Relaxed structures: P42/mnm CrO2(100) on Pmmn CuTe(001)

3 cells of CrO2(100) on 3 of CuTe(001), with [01-1] along [110]; the film is strained by +3.9% and −4.6% in the plane and +0.4% along its normal. The learned potential PET-MAD placed the film on the substrate, for up to three pairs of terminations. DFT then relaxed up to 6 Å on each side of the interface, with the rest of the substrate held and the rest of the film rigid, and the same atoms of each slab alone.

The interface (18 Cr, 12 Cu, 36 O and 12 Te atoms), relaxed in r2SCAN+rVV10:
78
Lattice="3.1949 3.9844 0 -6.3897 3.9844 0 0 0 40.32" pbc="T T F"
Te -4.795 3.971 6.96
Te -1.6 3.971 6.96
Te 1.595 3.972 6.96
Cu -1.596 1.978 8.623
Cu -4.791 5.963 8.623
Cu -1.596 5.963 8.623
Cu -3.189 3.976 9.142
Cu 0.006 3.976 9.142
Cu -3.189 7.96 9.142
Te -0.003 1.985 10.795
Te -3.198 5.969 10.795
Te -0.003 5.969 10.795
Te -4.716 3.94 14.033
Te -1.605 3.98 14.031
Te 1.611 3.953 14.006
Cu -1.564 1.966 15.653
Cu -4.774 5.944 15.661
Cu -1.565 5.952 15.73
Cu 0.037 3.964 16.201
Cu -3.179 7.923 16.178
Cu -3.162 3.965 16.25
Te 0.024 1.947 17.828
Te -3.097 1.957 17.871
Te -3.224 5.97 17.882
O -0.51 3.101 20.625
O -5.798 4.428 20.605
O -1.6 5.734 20.638
Cr 0.527 1.92 21.635
Cr -4.806 3.247 21.63
Cr -0.559 4.574 21.626
O -3.165 2.226 22.27
O 1.09 3.551 22.283
O -4.241 4.878 22.302
O -0.613 1.555 22.908
O -1.677 4.218 22.916
O -2.743 6.871 22.911
Cr -2.052 2.553 23.79
Cr 2.213 3.882 23.792
Cr -3.116 5.21 23.796
O -3.44 3.574 24.595
O 0.817 4.906 24.586
O -4.506 6.235 24.596
O -0.769 2.92 25.121
O -6.095 4.249 25.127
O -1.838 5.577 25.129
Cr 0.604 1.88 25.992
Cr -4.723 3.206 25.996
Cr -0.464 4.534 25.993
O -3.346 2.172 26.847
O 0.913 3.5 26.847
O -4.411 4.829 26.847
O -0.684 1.508 27.313
O -1.749 4.164 27.313
O -2.814 6.821 27.313
Cr -2.057 2.574 28.186
Cr 2.203 3.902 28.186
Cr -3.122 5.23 28.186
O -3.431 3.64 29.059
O 0.829 4.968 29.059
O -4.496 6.296 29.059
O -0.768 2.976 29.524
O -6.093 4.304 29.524
O -1.833 5.632 29.524
Cr 0.605 1.91 30.397
Cr -4.72 3.238 30.397
Cr -0.46 4.566 30.397
O -3.346 2.172 31.27
O 0.913 3.5 31.27
O -4.411 4.829 31.27
O -0.684 1.508 31.736
O -1.749 4.164 31.736
O -2.814 6.821 31.736
Cr -2.057 2.574 32.609
Cr 2.203 3.902 32.609
Cr -3.122 5.23 32.609
O -3.431 3.64 33.482
O 0.829 4.968 33.482
O -4.496 6.296 33.482

The strained slab of P42/mnm CrO2(100) alone (18 Cr and 36 O atoms), relaxed in r2SCAN+rVV10:
54
Lattice="3.1949 3.9844 0 -6.3897 3.9844 0 0 0 25.92" pbc="T T F"
O -0.431 3.04 6.533
O -5.756 4.37 6.533
O -1.495 5.697 6.533
Cr 0.584 1.885 7.494
Cr -4.74 3.213 7.495
Cr -0.48 4.541 7.495
O -3.09 2.184 8.175
O 1.169 3.512 8.175
O -4.155 4.84 8.174
O -0.533 1.522 8.793
O -1.598 4.178 8.793
O -2.663 6.835 8.793
Cr -1.97 2.52 9.666
Cr 2.29 3.849 9.665
Cr -3.035 5.176 9.665
O -3.355 3.547 10.476
O 0.905 4.875 10.475
O -4.42 6.203 10.475
O -0.691 2.893 11.005
O -6.016 4.221 11.005
O -1.757 5.55 11.005
Cr 0.682 1.852 11.87
Cr -4.643 3.18 11.87
Cr -0.383 4.508 11.87
O -3.267 2.146 12.727
O 0.993 3.474 12.727
O -4.332 4.802 12.727
O -0.605 1.482 13.193
O -1.67 4.138 13.193
O -2.735 6.794 13.193
Cr -1.978 2.548 14.066
Cr 2.282 3.876 14.066
Cr -3.043 5.204 14.066
O -3.351 3.614 14.939
O 0.909 4.942 14.939
O -4.416 6.27 14.939
O -0.689 2.95 15.404
O -6.014 4.278 15.404
O -1.754 5.606 15.404
Cr 0.684 1.884 16.277
Cr -4.64 3.212 16.277
Cr -0.381 4.54 16.277
O -3.267 2.146 17.15
O 0.993 3.474 17.15
O -4.332 4.802 17.15
O -0.605 1.482 17.616
O -1.67 4.138 17.616
O -2.735 6.794 17.616
Cr -1.978 2.548 18.489
Cr 2.282 3.876 18.489
Cr -3.043 5.204 18.489
O -3.351 3.614 19.361
O 0.909 4.942 19.361
O -4.416 6.27 19.361
